Relaxed structures from a DFT study of one CH4 molecule in borophosphosilicate glass with three B and two P to 14 Si (modelled as Si28B6P4O75)

They can include metastable forms, forms that only their symmetry keeps from distorting, and reference structures, such as a clean host or a free molecule. Many lattices were held, and may come from another functional. Learned potentials proposed many of the starting structures, and made any amorphous part.

A cell of the film with one added CH4 (6 B, 1 C, 4 H, 75 O, 4 P and 28 Si atoms), relaxed in r2SCAN+rVV10:
118
Lattice="11.586 -0.1033 0.2494 -0.1051 11.793 0.2544 0.2481 0.2535 11.7058" pbc="T T T"
O 8.61 1.402 0.224
Si 7.443 2.534 0.303
O 2.149 8.445 0.583
Si 1.794 6.846 0.733
O 6.163 1.854 1.013
O 0.221 6.696 0.99
O 7.882 3.833 1.128
Si 5.749 10.461 1.089
O 7.324 10.855 1.146
O 9.777 8.297 1.213
B 6.034 7.714 1.255
O 0.837 10.359 1.483
O 5.527 8.941 1.55
O 9.428 5.734 1.905
O 2.657 6.185 1.926
Si 10.41 6.985 1.927
O 11.333 0.772 2.019
O 2.341 0.608 2.119
O 5 11.428 2.152
Si 5.472 1.173 2.283
O 10.058 3.067 2.277
Si 8.942 4.239 2.272
O 6.005 6.776 2.251
Si 0.81 11.661 2.471
O 4.146 2.001 2.653
H 3.466 8.628 2.682
O 8.864 0.679 2.921
Si 10.229 1.581 2.872
B 2.915 1.507 2.96
H 1.864 9.107 3.255
H 3.25 10.246 3.322
C 2.932 9.211 3.426
Si 2.687 5.968 3.532
O 10.765 7.401 3.488
O 6.405 1.218 3.61
O 8.192 4.236 3.7
Si 5.62 6.99 3.826
O 0.502 11.119 3.948
O 2.413 4.473 4.02
Si 7.742 0.432 4.069
O 2.307 1.909 4.112
O 4.104 6.472 4.099
O 1.417 6.839 4.119
O 11.088 5.025 4.341
O 5.756 8.527 4.267
O 10.707 1.682 4.421
H 3.174 8.845 4.421
P 11.465 6.422 4.509
O 7.26 10.668 4.557
O 6.657 6.152 4.712
Si 2.715 3.217 4.984
Si 7.524 4.84 5.028
B 0.978 10.621 5.116
Si 6.126 9.737 5.249
O 8.349 1.047 5.447
O 4.275 3.311 5.363
O 4.813 10.646 5.537
O 2.177 10.999 5.642
O 6.592 3.701 5.659
O 0.157 9.724 5.743
Si 9.854 1.555 5.776
O 11.128 7.049 5.885
B 5.446 3.086 6.031
O 8.665 5.249 6.117
O 1.805 3.164 6.327
O 9.886 2.943 6.544
Si 0.202 8.333 6.537
Si 3.526 10.793 6.509
O 6.663 9.075 6.625
O 10.586 0.452 6.736
O 1.725 7.962 6.89
O 5.508 2.24 7.089
O 3.804 0.274 7.197
Si 9.353 4.286 7.22
O 3.456 9.483 7.458
Si 1.712 2.582 7.835
B 2.633 8.47 7.791
O 0.956 1.119 7.864
O 10.658 4.977 7.93
Si 4.454 1.478 8.045
O 10.858 8.33 8.09
Si 7.134 9.419 8.123
O 8.689 9.888 8.05
P 11.049 0.539 8.236
O 8.248 3.914 8.31
O 3.18 2.397 8.471
O 0.806 3.583 8.724
O 6.194 10.601 8.682
O 5.719 4.542 8.841
Si 10.047 9.512 8.814
O 3.486 5.359 8.889
O 0.918 6.012 8.924
O 11.061 10.811 8.862
O 2.732 7.908 9.025
O 10.216 1.334 9.126
O 7.034 8.148 9.101
P 11.478 4.721 9.246
O 5.309 1.018 9.327
B 4.806 5.465 9.251
Si 7.239 4.365 9.451
Si 2.391 6.4 9.493
O 5.17 6.545 10.026
Si 6.141 11.562 9.983
O 7.669 5.805 10.072
Si 6.698 7.083 10.258
O 9.7 8.995 10.308
O 7.691 11.876 10.38
O 10.698 4.64 10.468
O 7.181 3.221 10.558
O 2.418 6.325 11.093
O 0.399 9.543 11.126
O 2.533 10.947 11.093
O 5.479 10.857 11.275
O 6.81 7.708 11.73
Si 10.375 9.529 11.675
O 9.918 11.066 11.85
Si 8.525 11.9 11.785
P 1.698 10.043 11.854

A cell of the film with one added CH4 (6 B, 1 C, 4 H, 75 O, 4 P and 28 Si atoms), relaxed in r2SCAN+rVV10:
118
Lattice="11.586 -0.1033 0.2494 -0.1051 11.793 0.2544 0.2481 0.2535 11.7058" pbc="T T T"
O 8.643 1.081 0.3
Si 7.551 2.288 0.326
O 0.097 9.524 0.355
O 0.508 6.595 0.74
Si 2.084 6.919 0.688
O 2.302 8.555 0.77
O 1.908 11.027 0.801
O 6.16 1.667 0.902
O 9.766 7.802 0.977
Si 5.536 10.365 1.239
O 7.994 3.481 1.296
B 6.127 7.734 1.306
O 7.127 10.699 1.297
O 9.802 5.297 1.705
Si 10.646 6.633 1.682
O 5.35 8.815 1.662
O 11.441 0.396 1.942
O 2.924 6.248 1.897
Si 1.254 11.728 2.133
O 2.298 1.182 2.178
Si 5.516 1.142 2.284
O 10.293 2.78 2.309
Si 9.176 3.946 2.287
O 6.378 6.81 2.277
O 4.85 11.412 2.281
O 4.342 2.137 2.745
O 9.008 0.525 2.946
Si 10.447 1.278 2.865
B 3.053 1.841 3.078
O 10.984 7.066 3.23
H 8.944 9.775 3.154
O 1.246 10.614 3.29
H 10.667 9.363 3.358
O 6.558 1.193 3.523
Si 3.006 6.231 3.518
O 8.527 4.186 3.748
Si 5.973 7.055 3.844
C 9.725 9.528 3.87
O 4.36 6.937 4.026
O 1.668 7.062 4.008
Si 7.886 0.505 4.114
O 2.905 4.78 4.162
O 0.048 5.058 4.221
P 0.182 6.506 4.155
O 2.555 2.232 4.276
O 6.43 8.508 4.34
O 10.973 1.393 4.415
H 9.443 8.628 4.418
H 9.855 10.342 4.58
B 1.54 10.47 4.609
O 6.783 5.971 4.701
O 7.418 10.834 4.894
Si 3.041 3.512 5.141
Si 7.797 4.776 5.057
O 2.683 11.012 5.104
O 8.517 1.324 5.363
O 0.661 9.786 5.39
Si 6.509 9.648 5.463
O 4.586 3.474 5.586
O 11.267 7.193 5.641
Si 10.064 1.603 5.743
O 6.945 3.625 5.783
O 5.047 10.229 5.76
O 8.939 5.277 6.114
B 5.757 3.122 6.196
Si 0.346 8.493 6.276
O 2.07 3.526 6.44
Si 3.678 10.796 6.365
O 10.226 3.018 6.471
O 3.995 0.416 6.826
O 10.562 0.47 6.811
O 7.154 9.024 6.809
O 1.69 7.931 6.954
O 5.773 2.24 7.234
Si 9.696 4.349 7.213
O 3.114 9.765 7.449
O 10.812 8.727 7.611
O 1.049 1.318 7.658
B 2.675 8.517 7.711
Si 1.89 2.722 7.83
Si 4.576 1.421 7.947
O 11.026 5.053 7.885
P 11.19 0.679 8.238
O 3.33 2.337 8.432
O 8.655 4.039 8.393
Si 7.407 9.32 8.371
O 8.818 10.099 8.572
O 3.241 7.797 8.707
Si 10.348 9.659 8.823
O 1.041 3.64 8.857
O 6.104 4.509 8.896
O 6.159 10.182 8.937
O 11.31 10.983 8.923
P 0.187 4.947 9.013
O 3.829 5.243 8.955
O 1.283 6.064 8.962
O 5.202 0.71 9.236
O 10.424 1.486 9.175
O 7.536 7.945 9.198
B 5.152 5.398 9.288
Si 2.803 6.424 9.422
Si 7.603 4.319 9.559
O 5.477 6.511 10.031
Si 5.973 11.308 10.089
O 10.535 8.817 10.192
O 2.156 10.049 10.272
O 10.924 4.862 10.44
O 7.908 5.681 10.41
Si 6.987 7.01 10.388
O 7.518 3.068 10.55
O 7.476 11.736 10.52
O 2.875 6.58 11.017
O 5.23 10.78 11.431
Si 10.467 9.285 11.733
P 1.847 9.988 11.689
O 6.901 7.861 11.756
O 9.595 10.622 11.786
Si 8.349 11.622 11.88

A cell of the film with one added CH4 (6 B, 1 C, 4 H, 75 O, 4 P and 28 Si atoms), relaxed in r2SCAN+rVV10:
118
Lattice="11.5217 0.0742 -0.0318 0.0749 11.6752 -0.374 -0.0308 -0.3733 11.58" pbc="T T T"
O 1.996 3.347 0.217
Si 8.479 8.116 0.243
O 4.162 7.701 0.345
O 3.786 10.446 0.27
O 6.328 11.081 0.258
Si 7.176 0.724 0.397
Si 3.584 3.634 0.356
O 1.852 6.572 0.366
Si 0.274 0.747 0.472
O 3.923 5.221 0.454
O 9.154 9.556 0.464
O 11.129 11.298 0.835
P 3.345 6.616 0.853
O 8.61 0.466 1.085
O 9.482 5.115 1.094
O 6.473 1.977 1.165
Si 5.043 10.786 1.2
Si 9.599 10.907 1.209
B 1.147 3.182 1.288
O 0.377 2.067 1.403
O 4.083 2.985 1.743
O 8.266 7.403 1.689
H 2.324 9.089 1.806
Si 5.253 1.997 2.232
O 1.132 4.128 2.27
Si 8.83 5.994 2.285
H 0.652 8.641 2.251
O 5.427 9.691 2.332
O 4.656 0.504 2.38
O 3.167 6.58 2.416
C 1.54 9.202 2.556
H 1.288 10.258 2.654
O 9.474 10.715 2.806
O 7.566 5.218 2.936
O 10.017 6.279 3.338
O 5.303 5.477 3.454
H 1.891 8.828 3.517
O 5.733 2.536 3.688
B 6.598 5.839 3.682
Si 3.788 5.876 3.749
B 5.326 9.788 3.697
Si 1.451 3.978 3.849
O 2.917 4.59 4.142
O 11.343 0.466 4.172
O 1.535 2.411 4.205
O 4.206 10.357 4.238
Si 10.283 11.049 4.161
O 6.929 6.828 4.545
O 6.324 9.349 4.507
O 0.345 4.784 4.695
Si 10.556 5.804 4.78
O 10.975 9.715 4.771
Si 0.952 1.169 5.044
O 3.621 6.944 4.997
O 6.899 0.965 5.172
P 5.744 2.038 5.17
O 4.43 1.216 5.305
Si 7.161 8.222 5.289
O 8.726 8.568 5.254
Si 3.742 11.489 5.271
O 2.109 0.122 5.427
O 9.373 4.972 5.486
O 10.951 7.151 5.594
O 9.22 -0.047 5.673
Si 10.264 8.61 5.718
Si 8.167 1.031 6.237
O 8.799 2.505 6.204
O 5.914 3.079 6.167
O 0.259 1.756 6.373
O 5.299 5.739 6.51
P 4.128 6.604 6.457
Si 9.189 3.974 6.748
O 4.015 11.039 6.788
O 6.782 8.21 6.871
O 4.396 8.007 7.095
O 2.878 6.016 7.201
O 10.403 9.076 7.255
O 1.764 3.656 7.39
Si 0.381 2.862 7.524
O 10.66 3.945 7.465
O 7.594 0.533 7.646
O 8.111 4.634 7.725
B 5.704 8.032 7.674
Si 2.736 4.687 8.156
O 10.894 -0.162 8.521
O 4.12 3.968 8.462
Si 10.248 10.065 8.496
O 6.024 10.696 8.489
Si 4.533 -0.223 8.605
O 4.793 1.374 8.554
Si 7.481 11.414 8.659
O 9.417 1.852 8.931
O 0.413 1.993 8.934
O 8.697 10.341 8.863
O 5.781 7.892 9.006
Si 4.972 2.829 9.219
Si 7.535 4.524 9.222
P 10.677 1.208 9.268
O 6.498 3.299 9.348
O 3.558 11.016 9.369
O 2.071 5.148 9.544
O 6.802 5.887 9.672
O 11.098 9.477 9.73
B 6.573 7.212 9.888
O 0.522 7.259 9.895
B 0.677 8.608 9.97
O 8.806 4.305 10.204
O 1.902 9.129 10.246
O 7.295 0.621 10.395
Si 1.049 5.884 10.534
Si 2.763 10.438 10.643
O 4.345 2.641 10.708
O 10.813 0.879 10.767
O 11.324 4.975 10.799
O 9.459 6.777 10.991
O 7.095 7.889 10.956
Si 9.753 5.183 11.144
O 1.688 -0.071 11.534

A cell of the film with one added CH4 (6 B, 1 C, 4 H, 75 O, 4 P and 28 Si atoms), relaxed in r2SCAN+rVV10:
118
Lattice="11.5217 0.0742 -0.0318 0.0749 11.6752 -0.374 -0.0308 -0.3733 11.58" pbc="T T T"
O 2.003 3.34 0.23
Si 8.492 8.126 0.202
O 1.83 6.607 0.34
O 4.163 7.69 0.288
O 3.78 10.411 0.341
O 6.331 11.051 0.282
Si 7.181 0.688 0.386
Si 3.585 3.647 0.388
O 9.205 9.544 0.418
Si 0.325 0.714 0.461
O 3.877 5.233 0.577
O 11.178 11.262 0.818
P 3.313 6.661 0.853
O 8.643 0.426 1.006
O 9.463 5.146 1.077
O 6.501 1.943 1.178
Si 5.056 10.763 1.242
Si 9.638 10.892 1.168
B 1.145 3.162 1.289
O 0.424 2.018 1.412
O 4.104 2.954 1.745
O 8.274 7.443 1.657
H 9.386 2.817 2.123
Si 5.278 1.98 2.245
O 1.068 4.124 2.252
Si 8.788 6.021 2.258
O 4.686 0.488 2.413
O 3.092 6.74 2.414
O 5.443 9.676 2.386
O 9.5 10.728 2.768
O 7.469 5.29 2.853
C 9.219 2.629 3.182
H 8.876 1.602 3.31
O 9.95 6.267 3.344
O 5.227 5.615 3.415
H 8.456 3.302 3.566
B 6.536 5.921 3.635
O 5.75 2.537 3.7
H 10.149 2.77 3.734
Si 3.708 5.981 3.726
B 5.293 9.791 3.745
Si 1.415 3.999 3.828
O 11.433 0.411 4.146
O 2.866 4.663 4.073
Si 10.325 11.042 4.121
O 1.549 2.437 4.203
O 4.154 10.369 4.239
O 6.934 6.858 4.527
O 6.257 9.365 4.603
O 0.3 4.782 4.685
O 10.974 9.677 4.712
Si 10.506 5.795 4.778
Si 0.964 1.192 5.042
O 3.515 7.001 5.009
O 6.935 0.957 5.171
P 5.78 2.03 5.181
O 4.47 1.205 5.328
Si 7.141 8.228 5.322
O 8.697 8.613 5.277
Si 3.749 11.5 5.305
O 2.125 0.191 5.516
O 9.329 4.973 5.502
O 9.28 -0.021 5.634
O 10.905 7.142 5.587
Si 10.25 8.614 5.698
Si 8.206 1.018 6.233
O 5.956 3.065 6.183
O 0.197 1.804 6.323
O 8.793 2.505 6.271
O 5.228 5.722 6.407
P 4.077 6.614 6.436
Si 9.163 3.989 6.775
O 4.038 11.021 6.808
O 6.782 8.146 6.905
O 4.389 7.996 7.094
O 2.856 6.023 7.225
O 10.428 9.099 7.225
O 1.741 3.665 7.362
Si 0.352 2.881 7.501
O 10.637 3.973 7.487
O 7.649 0.476 7.632
O 8.087 4.67 7.741
B 5.685 7.999 7.69
Si 2.729 4.667 8.146
Si 4.641 11.41 8.253
O 4.111 3.925 8.415
O 10.899 -0.153 8.508
Si 10.278 10.064 8.483
O 6.063 10.652 8.463
O 4.799 1.337 8.613
Si 7.51 11.381 8.653
O 0.409 2 8.901
O 8.732 10.32 8.886
O 9.412 1.843 8.98
O 5.733 7.849 9.021
Si 4.967 2.82 9.22
Si 7.519 4.52 9.238
P 10.688 1.208 9.271
O 6.495 3.284 9.335
O 3.627 10.93 9.405
O 2.086 5.101 9.556
O 6.775 5.867 9.725
O 11.156 9.477 9.696
O 0.537 7.235 9.827
B 6.548 7.199 9.904
B 0.713 8.582 9.943
O 8.798 4.289 10.203
O 1.936 9.075 10.274
O 7.267 0.59 10.382
Si 1.049 5.871 10.507
O 4.349 2.712 10.717
Si 2.802 10.381 10.671
O 10.872 0.874 10.763
O 11.318 4.973 10.783
O 9.45 6.774 10.941
O 7.1 7.912 10.932
Si 9.747 5.185 11.123
O 1.732 -0.102 11.511

A cell of the film with one added CH4 (6 B, 1 C, 4 H, 75 O, 4 P and 28 Si atoms), relaxed in r2SCAN+rVV10:
118
Lattice="11.5217 0.0742 -0.0318 0.0749 11.6752 -0.374 -0.0308 -0.3733 11.58" pbc="T T T"
O 1.988 3.384 0.218
Si 8.481 8.125 0.242
O 1.941 6.558 0.289
O 4.259 7.667 0.27
O 3.74 10.408 0.338
O 6.293 11.059 0.277
Si 7.142 0.702 0.404
Si 3.583 3.622 0.363
Si 0.274 0.753 0.482
O 3.98 5.194 0.497
O 9.13 9.576 0.47
P 3.416 6.616 0.808
O 11.114 11.317 0.85
H 11.531 8.35 0.926
O 8.584 0.47 1.083
O 9.507 5.131 1.098
O 6.438 1.955 1.174
Si 5.021 10.757 1.237
Si 9.583 10.922 1.216
B 1.13 3.208 1.281
O 0.378 2.082 1.398
O 4.046 2.937 1.745
O 8.27 7.408 1.686
C 0.394 8.368 1.975
H 1.263 9.03 1.977
Si 5.226 1.971 2.251
O 1.087 4.156 2.262
Si 8.827 5.996 2.282
H 0.68 7.383 2.34
O 4.645 0.475 2.42
O 3.204 6.66 2.372
O 5.411 9.666 2.372
H 11.14 8.843 2.587
O 9.452 10.749 2.818
O 7.554 5.213 2.909
O 5.297 5.5 3.429
O 9.988 6.27 3.36
O 5.702 2.528 3.703
B 6.596 5.848 3.656
Si 3.785 5.92 3.709
B 5.296 9.772 3.736
Si 1.436 4.005 3.836
O 11.356 0.474 4.146
O 2.899 4.639 4.084
O 1.539 2.44 4.201
Si 10.284 11.078 4.162
O 4.165 10.332 4.265
O 6.946 6.839 4.511
O 6.29 9.351 4.56
O 0.337 4.8 4.704
Si 10.545 5.815 4.796
O 10.975 9.743 4.777
Si 0.949 1.191 5.029
O 3.621 6.97 4.971
O 6.917 0.975 5.172
P 5.743 2.027 5.184
O 8.721 8.593 5.245
O 4.447 1.182 5.335
Si 7.163 8.216 5.293
Si 3.721 11.477 5.298
O 2.1 0.149 5.437
O 9.369 4.992 5.523
O 10.948 7.174 5.587
O 9.241 -0.014 5.686
Si 10.259 8.631 5.715
O 8.794 2.524 6.228
O 5.908 3.066 6.184
Si 8.173 1.047 6.252
O 0.226 1.77 6.347
O 5.303 5.723 6.446
P 4.137 6.596 6.42
Si 9.191 3.988 6.778
O 3.965 11.029 6.822
O 6.804 8.161 6.878
O 4.413 7.984 7.087
O 2.892 5.99 7.16
O 1.779 3.626 7.349
O 10.394 9.081 7.256
Si 0.381 2.859 7.511
O 10.669 3.955 7.485
O 7.599 0.534 7.655
B 5.716 8.001 7.674
O 8.109 4.641 7.756
Si 2.751 4.659 8.113
O 4.135 3.946 8.44
O 10.894 -0.167 8.527
Si 10.246 10.062 8.503
O 6.026 10.669 8.46
Si 4.53 -0.241 8.623
O 4.804 1.353 8.566
Si 7.472 11.401 8.658
O 9.422 1.854 8.94
O 0.422 1.983 8.917
O 8.696 10.34 8.873
O 5.779 7.864 9.006
Si 4.977 2.815 9.222
P 10.684 1.206 9.268
Si 7.536 4.516 9.253
O 6.502 3.285 9.37
O 3.598 11.005 9.429
O 2.065 5.116 9.49
O 6.788 5.868 9.714
O 11.097 9.463 9.731
B 6.566 7.199 9.903
O 0.547 7.25 9.857
B 0.685 8.601 9.957
O 8.819 4.309 10.221
O 1.904 9.129 10.244
O 7.255 0.595 10.4
Si 1.078 5.875 10.495
O 4.327 2.634 10.702
Si 2.764 10.425 10.678
O 10.828 0.883 10.766
O 11.343 4.993 10.802
O 9.467 6.792 10.988
O 7.099 7.895 10.952
Si 9.772 5.199 11.147
O 1.688 -0.077 11.553

A cell of the film with one added CH4 (6 B, 1 C, 4 H, 75 O, 4 P and 28 Si atoms), relaxed in r2SCAN+rVV10:
118
Lattice="11.5217 0.0742 -0.0318 0.0749 11.6752 -0.374 -0.0308 -0.3733 11.58" pbc="T T T"
O 1.993 3.369 0.244
O 4.172 7.711 0.28
Si 8.516 8.109 0.252
O 3.756 10.456 0.323
O 6.314 11.078 0.286
Si 7.162 0.721 0.408
Si 3.579 3.657 0.4
O 1.844 6.625 0.364
Si 0.273 0.755 0.455
O 3.893 5.245 0.54
O 9.197 9.545 0.474
P 3.338 6.671 0.848
O 11.153 11.297 0.831
O 8.619 0.454 1.046
O 9.506 5.103 1.081
O 6.481 1.973 1.199
Si 5.03 10.79 1.233
Si 9.617 10.914 1.197
B 1.104 3.207 1.28
O 0.324 2.095 1.36
O 8.298 7.392 1.693
O 4.084 2.982 1.772
Si 5.259 2.002 2.264
O 1.049 4.15 2.265
Si 8.839 5.969 2.273
O 4.664 0.509 2.418
O 3.159 6.722 2.416
O 5.4 9.686 2.363
O 9.481 10.755 2.796
O 7.554 5.2 2.893
O 10.014 6.234 3.339
O 5.275 5.483 3.358
B 6.57 5.838 3.602
O 5.745 2.547 3.719
Si 3.778 5.924 3.703
B 5.257 9.783 3.723
Si 1.425 4.006 3.832
O 2.886 4.646 4.067
Si 10.304 11.067 4.147
O 11.374 0.474 4.159
O 1.549 2.439 4.184
O 4.117 10.343 4.236
O 6.879 6.845 4.452
O 6.233 9.36 4.568
O 0.338 4.791 4.728
O 10.99 9.717 4.739
Si 10.534 5.794 4.795
Si 0.954 1.21 5.037
O 3.671 6.942 4.993
O 8.714 8.583 5.042
O 6.92 0.944 5.17
P 5.759 2.011 5.189
Si 7.163 8.219 5.211
O 4.446 1.187 5.292
Si 3.724 11.49 5.289
O 2.099 0.179 5.486
O 9.35 4.96 5.498
O 10.893 7.16 5.596
Si 10.206 8.625 5.649
O 9.25 -0.035 5.671
H 2.11 8.907 6.021
Si 8.178 1.018 6.248
O 8.794 2.499 6.233
O 5.924 3.016 6.222
O 0.23 1.828 6.334
O 5.348 5.642 6.43
P 4.212 6.551 6.427
Si 9.169 3.974 6.77
O 6.923 8.146 6.821
O 4.034 11.045 6.797
C 1.739 9.029 7.041
O 4.551 7.937 7.063
H 1.236 9.994 7.115
O 2.958 6.005 7.2
O 10.165 9.105 7.185
H 1.055 8.208 7.26
O 1.748 3.688 7.421
Si 0.364 2.89 7.526
O 10.639 3.967 7.495
B 5.85 7.986 7.635
O 7.608 0.501 7.652
O 8.085 4.636 7.74
H 2.575 8.998 7.731
Si 2.764 4.691 8.166
O 10.819 -0.16 8.456
O 4.133 3.941 8.462
Si 10.181 10.064 8.455
O 6.019 10.679 8.497
Si 4.525 -0.244 8.631
O 4.775 1.353 8.622
Si 7.46 11.418 8.682
O 0.392 1.969 8.902
O 8.671 10.359 8.947
O 9.391 1.867 8.958
O 5.925 7.889 8.968
P 10.649 1.194 9.243
Si 7.54 4.505 9.247
Si 4.976 2.82 9.254
O 6.506 3.277 9.373
O 3.553 10.957 9.385
O 2.125 5.181 9.559
O 11.094 9.463 9.631
O 6.804 5.855 9.738
B 6.63 7.196 9.904
O 0.528 7.258 9.851
B 0.664 8.61 9.941
O 8.835 4.297 10.197
O 1.854 9.14 10.329
O 7.236 0.639 10.406
Si 1.067 5.904 10.523
O 10.819 0.82 10.727
O 4.347 2.689 10.746
Si 2.748 10.437 10.681
O 11.354 4.977 10.783
O 9.488 6.771 10.99
O 7.127 7.882 10.977
Si 9.782 5.176 11.134
O 1.707 -0.03 11.541

A cell of the film with one added CH4 (6 B, 1 C, 4 H, 75 O, 4 P and 28 Si atoms), relaxed in r2SCAN+rVV10:
118
Lattice="11.5217 0.0742 -0.0318 0.0749 11.6752 -0.374 -0.0308 -0.3733 11.58" pbc="T T T"
O 2.134 3.323 0.245
Si 8.574 8.12 0.172
O 6.373 11.102 0.206
O 1.931 6.649 0.339
O 3.815 10.453 0.299
Si 0.366 0.738 0.444
Si 7.263 0.724 0.387
Si 3.701 3.68 0.441
O 4.265 7.734 0.389
O 9.258 9.552 0.419
O 3.965 5.274 0.582
O 11.224 11.286 0.805
P 3.395 6.693 0.9
O 8.684 0.44 1.09
O 6.582 1.983 1.174
O 9.588 5.17 1.221
Si 5.104 10.809 1.173
Si 9.697 10.892 1.19
B 1.262 3.158 1.295
O 0.507 2.033 1.405
O 8.289 7.453 1.626
O 4.216 3.042 1.827
Si 5.373 2.012 2.255
O 1.218 4.119 2.261
Si 8.816 6.077 2.318
O 5.504 9.73 2.308
O 4.739 0.531 2.353
O 3.125 6.734 2.452
O 9.604 10.706 2.79
O 7.483 5.365 2.92
O 9.924 6.361 3.446
O 5.233 5.645 3.53
B 6.529 6.062 3.615
O 5.877 2.512 3.727
B 5.435 9.84 3.667
Si 3.713 6.054 3.823
Si 1.481 4.004 3.853
Si 10.44 11.023 4.135
O 11.482 0.464 4.151
O 1.657 2.443 4.221
O 2.873 4.744 4.202
O 6.854 7.165 4.336
O 4.233 10.122 4.271
O 6.56 9.698 4.431
O 0.288 4.742 4.638
O 11.131 9.669 4.702
Si 10.545 5.805 4.822
Si 1.1 1.158 5.022
O 3.545 7.126 5.038
O 4.644 0.943 5.119
O 7.129 0.942 5.126
P 5.873 1.876 5.157
Si 7.26 8.461 5.194
O 8.849 8.608 5.231
Si 3.84 11.344 5.245
O 2.246 0.091 5.369
O 9.4 4.969 5.586
O 11.005 7.123 5.634
O 9.411 -0.083 5.688
Si 10.4 8.617 5.699
H 6.661 4.783 5.79
H 5.492 6.081 6.037
Si 8.35 0.993 6.238
O 8.969 2.473 6.214
O 5.868 2.8 6.278
O 0.46 1.71 6.393
C 6.278 5.502 6.506
P 3.194 7.399 6.556
O 6.789 8.41 6.746
Si 9.389 3.909 6.815
H 7.091 6.139 6.829
O 1.976 8.162 6.767
O 4.132 11.038 6.788
O 4.46 8.12 7.078
O 3.216 5.967 7.202
O 10.488 9.133 7.216
H 5.867 4.949 7.339
O 1.985 3.641 7.385
O 10.903 3.937 7.414
Si 0.606 2.837 7.521
O 7.736 0.511 7.638
B 5.763 8.049 7.565
O 8.39 4.489 7.909
Si 2.913 4.704 8.173
Si 4.702 11.416 8.249
O 11.011 -0.135 8.535
O 4.283 3.978 8.549
Si 10.366 10.084 8.479
O 6.138 10.692 8.495
O 4.831 1.345 8.671
Si 7.596 11.405 8.658
O 9.578 1.917 8.881
O 0.58 1.995 8.948
O 5.928 7.698 8.85
O 8.819 10.349 8.878
P 10.811 1.241 9.261
Si 5.089 2.8 9.305
O 6.638 3.204 9.389
Si 7.717 4.395 9.357
O 3.661 10.902 9.357
O 2.171 5.154 9.531
O 6.974 5.784 9.728
O 11.213 9.47 9.697
B 6.731 7.124 9.793
O 0.569 7.22 9.845
B 0.766 8.566 9.927
O 1.992 9.049 10.264
O 7.415 0.628 10.387
O 8.916 4.18 10.415
Si 1.136 5.881 10.523
Si 2.828 10.382 10.627
O 10.889 0.934 10.77
O 4.502 2.707 10.812
O 7.244 7.904 10.798
O 11.44 4.952 10.865
O 9.562 6.728 10.997
Si 9.875 5.151 11.252
O 1.746 -0.101 11.439

A cell of the film with one added CH4 (6 B, 1 C, 4 H, 75 O, 4 P and 28 Si atoms), relaxed in r2SCAN+rVV10:
118
Lattice="11.5217 0.0742 -0.0318 0.0749 11.6752 -0.374 -0.0308 -0.3733 11.58" pbc="T T T"
O 1.893 3.318 0.177
O 4.243 7.565 0.247
Si 8.431 8.026 0.206
O 3.718 10.3 0.248
O 6.276 10.94 0.203
Si 7.077 0.599 0.253
Si 3.484 3.553 0.339
O 1.877 6.554 0.319
Si 0.286 0.683 0.418
O 3.874 5.117 0.536
O 9.091 9.466 0.467
O 11.09 11.215 0.709
O 8.571 0.402 0.814
P 3.363 6.567 0.824
O 6.364 1.849 1.022
O 9.411 4.987 1.06
Si 9.535 10.888 1.062
Si 4.993 10.646 1.155
B 1.076 3.123 1.269
O 0.394 1.955 1.419
O 8.082 7.27 1.603
O 3.961 2.823 1.691
Si 5.175 1.865 2.126
O 1.024 4.099 2.22
Si 8.668 5.866 2.201
O 4.611 0.37 2.322
O 5.375 9.565 2.304
O 3.168 6.665 2.385
O 9.329 10.903 2.656
O 7.388 5.075 2.814
O 9.81 6.187 3.281
O 5.699 2.439 3.548
O 5.158 5.387 3.495
B 6.479 5.693 3.634
B 5.261 9.683 3.667
Si 1.319 3.989 3.809
Si 3.683 5.944 3.766
Si 10.2 11.064 3.998
O 11.289 0.479 4.117
O 2.706 4.738 4.147
O 1.504 2.429 4.16
O 4.198 10.358 4.192
O 10.814 9.621 4.394
O 6.893 6.628 4.525
O 6.194 9.153 4.496
O 0.134 4.689 4.636
Si 10.389 5.767 4.719
Si 0.917 1.17 4.974
O 3.657 7.046 4.972
O 6.842 0.979 5.13
P 5.698 2.055 5.058
Si 3.697 11.492 5.203
O 2.076 0.11 5.294
O 4.393 1.234 5.28
Si 7.07 8.043 5.253
O 8.606 8.5 5.254
O 10.852 7.145 5.416
O 9.217 4.988 5.506
Si 10.202 8.617 5.51
O 9.162 -0.121 5.576
O 5.854 3.201 5.943
Si 8.149 0.993 6.137
O 8.835 2.438 6.064
O 0.283 1.751 6.337
P 3.138 7.303 6.449
O 1.849 7.966 6.54
Si 9.129 3.894 6.695
O 3.903 11.05 6.731
O 6.639 7.874 6.808
O 10.476 9.311 6.934
O 3.227 5.885 7.113
O 4.292 8.108 7.099
O 1.737 3.726 7.324
H 8.838 6.869 7.333
O 10.612 3.924 7.38
Si 0.373 2.892 7.459
O 7.595 0.553 7.567
B 5.564 7.883 7.63
O 7.975 4.348 7.7
H 10.549 7.094 7.824
Si 2.8 4.665 8.097
Si 4.605 11.362 8.146
C 9.539 6.897 8.163
O 6.028 10.564 8.238
Si 10.29 10.105 8.293
O 4.139 3.854 8.41
O 10.918 -0.091 8.469
O 4.825 1.281 8.536
Si 7.456 11.323 8.501
H 9.547 5.934 8.655
O 8.724 10.313 8.685
O 9.389 1.861 8.937
O 0.391 2.067 8.892
H 9.233 7.656 8.879
O 5.658 7.711 8.961
P 10.676 1.253 9.239
Si 4.941 2.723 9.237
Si 7.516 4.373 9.238
O 3.647 10.922 9.361
O 6.457 3.184 9.48
O 2.125 5.168 9.476
O 11.111 9.415 9.491
O 6.781 5.76 9.61
B 6.537 7.084 9.805
B 0.675 8.554 9.817
O 0.504 7.207 9.863
O 1.895 9.077 10.11
O 7.139 0.474 10.248
O 8.835 4.258 10.164
Si 1.07 5.846 10.49
Si 2.764 10.348 10.58
O 10.859 0.92 10.731
O 4.21 2.559 10.671
O 11.351 4.924 10.781
O 7.127 7.808 10.804
Si 9.775 5.105 11.145
O 9.508 6.703 11.084
O 1.692 -0.149 11.466
